Relaxed surfaces of NbMoN2 (Pmmn)

Miller indices refer to the conventional cell with roughly a = 2.9 Å, b = 5.6 Å, c = 5.1 Å. A slab's termination, or an adsorbate's site, needn't be the most stable one. Unless it was free, the lattice is the bulk crystal's, which may come from another functional.

A (001) slab (6 Mo, 12 N and 6 Nb atoms), relaxed in r2SCAN:
24
Lattice="2.9358 0 0 0 5.5419 0 0 0 29.1621" pbc="T T F"
Mo 2.202 4.156 7.587
N 0.734 2.797 8.269
N 0.734 5.516 8.269
Nb 2.202 1.385 9.01
Nb 0.734 4.156 9.956
N 2.202 0.012 10.823
N 2.202 2.759 10.823
Mo 0.734 1.385 11.592
Mo 2.202 4.156 12.494
N 0.734 2.775 13.296
N 0.734 5.538 13.296
Nb 2.202 1.385 14.162
Nb 0.734 4.156 15
N 2.202 0.004 15.866
N 2.202 2.767 15.866
Mo 0.734 1.385 16.668
Mo 2.202 4.156 17.57
N 0.734 2.783 18.339
N 0.734 5.53 18.339
Nb 2.202 1.385 19.206
Nb 0.734 4.156 20.152
N 2.202 0.026 20.893
N 2.202 2.745 20.893
Mo 0.734 1.385 21.575

A (012) slab (10 Mo, 20 N and 10 Nb atoms), relaxed in r2SCAN:
40
Lattice="2.9358 0 0 0 12.1925 0 0 0 26.3683" pbc="T T F"
N 0.734 2.107 7.664
Nb 0.734 4 8.453
N 2.202 5.576 8.546
Mo 2.202 10.036 8.496
N 0.734 11.599 8.56
Nb 2.202 1.136 8.673
Mo 0.734 7.195 8.827
N 0.734 9.125 9.71
N 2.202 3.103 9.824
Mo 2.202 5.052 10.68
Nb 0.734 11.121 10.663
N 2.202 0.55 10.89
N 0.734 6.627 10.877
Mo 0.734 2.129 11.037
Nb 2.202 8.25 11.067
N 0.734 4.105 12.017
N 2.202 10.2 12.051
Nb 0.734 6.073 12.996
Mo 2.202 12.163 12.991
N 0.734 1.561 13.155
N 2.202 7.71 13.213
Nb 2.202 3.198 13.373
Mo 0.734 9.301 13.377
N 0.734 11.264 14.317
N 2.202 5.166 14.351
Nb 0.734 1.021 15.301
Mo 2.202 7.142 15.332
N 2.202 2.645 15.491
N 0.734 8.722 15.478
Mo 0.734 4.219 15.688
Nb 2.202 10.342 15.706
N 0.734 6.168 16.545
N 2.202 0.146 16.658
Mo 2.202 2.076 17.541
Nb 0.734 8.135 17.695
N 0.734 3.695 17.823
N 2.202 9.864 17.808
Nb 2.202 5.271 17.915
Mo 0.734 11.428 17.872
N 2.202 7.164 18.704

A (111) slab (10 Mo, 20 N and 10 Nb atoms), relaxed in r2SCAN:
40
Lattice="5.8673 0 0 1.4689 6.097 0 0 0 26.3461" pbc="T T F"
N 5.814 1.063 7.658
Nb 1.517 5.21 8.384
N 2.966 3.542 8.545
Mo 4.413 5.139 8.535
N 5.915 3.628 8.562
Nb 1.447 1.946 8.713
Mo 4.446 1.904 8.779
N 4.405 0.006 9.75
N 2.946 6.069 9.754
Mo 2.938 4.107 10.645
Nb 5.904 4.129 10.651
N 1.495 2.508 10.865
N 4.392 2.507 10.858
Mo 2.945 0.921 11.033
Nb 5.869 0.897 11.06
N 1.505 5.026 12.031
N 4.382 5.057 12.019
Mo 1.455 3.072 12.978
Nb 4.406 3.077 12.985
N 2.914 1.463 13.15
N 5.882 1.455 13.196
Mo 2.943 5.943 13.368
Nb 5.86 5.938 13.362
N 2.893 3.989 14.316
N 5.884 3.958 14.327
Nb 2.928 2.021 15.286
Mo 5.852 1.997 15.313
N 1.434 0.41 15.481
N 4.405 0.411 15.488
Mo 1.461 4.908 15.701
Nb 4.362 4.886 15.695
N 1.452 2.946 16.592
N 4.392 2.912 16.596
Nb 1.483 0.972 17.633
Mo 4.351 1.014 17.567
Mo 5.853 3.876 17.811
N 4.351 5.387 17.784
N 1.432 5.473 17.801
Nb 2.881 3.805 17.962
N 2.982 1.855 18.688

A (101) slab (10 Mo, 20 N and 10 Nb atoms), relaxed in r2SCAN:
40
Lattice="5.5419 0 0 0 5.8673 0 0 0 26.6476" pbc="T T F"
Nb 4.156 4.382 7.531
Mo 4.156 1.472 7.612
N 2.811 2.923 8.306
N 5.502 2.923 8.306
N 2.774 5.851 8.266
N 5.538 5.851 8.266
Nb 1.385 4.391 9.005
Mo 1.385 1.44 9.061
Mo 4.156 2.942 9.97
Nb 4.156 5.849 9.95
N 0.005 1.487 10.808
N 2.766 1.487 10.808
N 2.772 4.369 10.813
N 5.541 4.369 10.813
Nb 1.385 0.008 11.597
Mo 1.385 2.925 11.616
Nb 4.156 1.456 12.496
Mo 4.156 4.41 12.487
N 0.007 2.959 13.314
N 2.764 2.959 13.314
N 2.778 5.846 13.333
N 5.535 5.846 13.333
Nb 1.385 1.481 14.152
Mo 1.385 4.396 14.161
Mo 4.156 0.012 15.032
Nb 4.156 2.93 15.051
N 2.776 1.451 15.839
N 5.537 1.451 15.839
N 0.001 4.436 15.834
N 2.77 4.436 15.834
Nb 1.385 2.956 16.697
Mo 1.385 5.863 16.678
Mo 4.156 1.497 17.587
Nb 4.156 4.414 17.642
N 0.04 0.014 18.341
N 2.731 0.014 18.341
N 0.003 2.954 18.381
N 2.767 2.954 18.381
Mo 1.385 1.465 19.036
Nb 1.385 4.424 19.116
